Relaxed surfaces of Ta3TiHg (P4/nmm)

Miller indices refer to the conventional cell with roughly a = 3.3 Å, c = 17.0 Å. A slab's termination, or an adsorbate's site, needn't be the most stable one. Unless it was free, the lattice is the bulk crystal's, which may come from another functional.

A (001) slab (2 Hg, 6 Ta and 2 Ti atoms), relaxed in RPBE:
10
Lattice="3.3354 0 0 0 3.3354 0 0 0 29.9998" pbc="T T F"
Hg 0.834 0.834 7.392
Ti 2.502 2.502 9.247
Ta 0.834 0.834 10.842
Ta 2.502 2.502 12.471
Ta 0.834 0.834 14.162
Ta 2.502 2.502 15.838
Ta 0.834 0.834 17.529
Ta 2.502 2.502 19.158
Ti 0.834 0.834 20.753
Hg 2.502 2.502 22.608

A (001) slab with H added as an adsorbate (1 H, 8 Hg, 24 Ta and 8 Ti atoms), relaxed in RPBE with the first 28 atoms held:
41
Lattice="6.6709 0 0 0 6.6709 0 0 0 29.9998" pbc="T T F"
Hg 0.834 0.834 6.142
Hg 4.169 0.834 6.142
Hg 0.834 4.169 6.142
Hg 4.169 4.169 6.142
Ti 2.502 2.502 7.997
Ti 5.837 2.502 7.997
Ti 2.502 5.837 7.997
Ti 5.837 5.837 7.997
Ta 0.834 0.834 9.592
Ta 4.169 0.834 9.592
Ta 0.834 4.169 9.592
Ta 4.169 4.169 9.592
Ta 2.502 2.502 11.221
Ta 5.837 2.502 11.221
Ta 2.502 5.837 11.221
Ta 5.837 5.837 11.221
Ta 0.834 0.834 12.912
Ta 4.169 0.834 12.912
Ta 0.834 4.169 12.912
Ta 4.169 4.169 12.912
Ta 2.502 2.502 14.588
Ta 5.837 2.502 14.588
Ta 2.502 5.837 14.588
Ta 5.837 5.837 14.588
Ta 0.834 0.834 16.279
Ta 4.169 0.834 16.279
Ta 0.834 4.169 16.279
Ta 4.169 4.169 16.279
Ta 2.497 2.499 17.939
Ta 5.846 2.497 17.934
Ta 2.495 5.845 17.885
Ta 5.847 5.845 17.878
Ti 4.182 0.73 19.457
Ti 4.184 4.233 19.481
Ti 0.824 4.262 19.461
Ti 0.831 0.781 19.614
Hg 2.614 2.528 21.211
Hg 5.714 2.512 21.239
Hg 2.529 5.722 21.403
Hg 5.805 5.737 21.423
H 0.874 1.472 21.559

A (001) slab with H added as an adsorbate (1 H, 8 Hg, 24 Ta and 8 Ti atoms), relaxed in RPBE with the first 28 atoms held:
41
Lattice="6.6709 0 0 0 6.6709 0 0 0 29.9998" pbc="T T F"
Hg 0.834 0.834 6.142
Hg 4.169 0.834 6.142
Hg 0.834 4.169 6.142
Hg 4.169 4.169 6.142
Ti 2.502 2.502 7.997
Ti 5.837 2.502 7.997
Ti 2.502 5.837 7.997
Ti 5.837 5.837 7.997
Ta 0.834 0.834 9.592
Ta 4.169 0.834 9.592
Ta 0.834 4.169 9.592
Ta 4.169 4.169 9.592
Ta 2.502 2.502 11.221
Ta 5.837 2.502 11.221
Ta 2.502 5.837 11.221
Ta 5.837 5.837 11.221
Ta 0.834 0.834 12.912
Ta 4.169 0.834 12.912
Ta 0.834 4.169 12.912
Ta 4.169 4.169 12.912
Ta 2.502 2.502 14.588
Ta 5.837 2.502 14.588
Ta 2.502 5.837 14.588
Ta 5.837 5.837 14.588
Ta 0.834 0.834 16.279
Ta 4.169 0.834 16.279
Ta 0.834 4.169 16.279
Ta 4.169 4.169 16.279
Ta 2.486 2.502 17.916
Ta 5.852 2.502 17.916
Ta 2.529 5.837 17.888
Ta 5.81 5.837 17.888
Ti 4.169 0.85 19.485
Ti 4.169 4.153 19.485
Ti 0.834 0.689 19.557
Ti 0.834 4.314 19.557
H 0.834 5.837 20.659
Hg 2.456 2.502 21.308
Hg 5.882 2.502 21.308
Hg 2.728 5.837 21.539
Hg 5.61 5.837 21.539

A (001) slab with OH added as an adsorbate (1 H, 8 Hg, 1 O, 24 Ta and 8 Ti atoms), relaxed in RPBE with the first 28 atoms held:
42
Lattice="6.6709 0 0 0 6.6709 0 0 0 29.9998" pbc="T T F"
Hg 0.834 0.834 6.142
Hg 4.169 0.834 6.142
Hg 0.834 4.169 6.142
Hg 4.169 4.169 6.142
Ti 2.502 2.502 7.997
Ti 5.837 2.502 7.997
Ti 2.502 5.837 7.997
Ti 5.837 5.837 7.997
Ta 0.834 0.834 9.592
Ta 4.169 0.834 9.592
Ta 0.834 4.169 9.592
Ta 4.169 4.169 9.592
Ta 2.502 2.502 11.221
Ta 5.837 2.502 11.221
Ta 2.502 5.837 11.221
Ta 5.837 5.837 11.221
Ta 0.834 0.834 12.912
Ta 4.169 0.834 12.912
Ta 0.834 4.169 12.912
Ta 4.169 4.169 12.912
Ta 2.502 2.502 14.588
Ta 5.837 2.502 14.588
Ta 2.502 5.837 14.588
Ta 5.837 5.837 14.588
Ta 0.834 0.834 16.279
Ta 4.169 0.834 16.279
Ta 0.834 4.169 16.279
Ta 4.169 4.169 16.279
Ta 2.504 2.5 17.937
Ta 5.836 2.52 17.888
Ta 2.504 5.838 17.937
Ta 5.836 5.818 17.888
Ti 0.734 0.834 19.446
Ti 4.268 0.834 19.464
Ti 0.819 4.169 19.514
Ti 4.199 4.169 19.516
Hg 5.85 2.518 21.398
Hg 2.493 2.57 21.351
Hg 2.493 5.768 21.351
Hg 5.85 5.821 21.398
O 2.477 0.834 22.933
H 3.358 0.834 23.347

A (001) slab with OH added as an adsorbate (1 H, 8 Hg, 1 O, 24 Ta and 8 Ti atoms), relaxed in RPBE with the first 28 atoms held:
42
Lattice="6.6709 0 0 0 6.6709 0 0 0 29.9998" pbc="T T F"
Hg 0.834 0.834 6.142
Hg 4.169 0.834 6.142
Hg 0.834 4.169 6.142
Hg 4.169 4.169 6.142
Ti 2.502 2.502 7.997
Ti 5.837 2.502 7.997
Ti 2.502 5.837 7.997
Ti 5.837 5.837 7.997
Ta 0.834 0.834 9.592
Ta 4.169 0.834 9.592
Ta 0.834 4.169 9.592
Ta 4.169 4.169 9.592
Ta 2.502 2.502 11.221
Ta 5.837 2.502 11.221
Ta 2.502 5.837 11.221
Ta 5.837 5.837 11.221
Ta 0.834 0.834 12.912
Ta 4.169 0.834 12.912
Ta 0.834 4.169 12.912
Ta 4.169 4.169 12.912
Ta 2.502 2.502 14.588
Ta 5.837 2.502 14.588
Ta 2.502 5.837 14.588
Ta 5.837 5.837 14.588
Ta 0.834 0.834 16.279
Ta 4.169 0.834 16.279
Ta 0.834 4.169 16.279
Ta 4.169 4.169 16.279
Ta 2.489 2.484 17.934
Ta 5.852 2.486 17.897
Ta 2.489 5.853 17.932
Ta 5.852 5.852 17.894
Ti 4.227 0.828 19.438
Ti 0.767 4.171 19.422
Ti 4.202 4.172 19.399
Ti 0.796 0.83 19.643
Hg 2.641 2.703 21.238
Hg 2.642 5.632 21.248
Hg 5.64 2.631 21.339
Hg 5.647 5.692 21.349
O 1.116 0.835 21.763
H 0.651 0.836 22.617
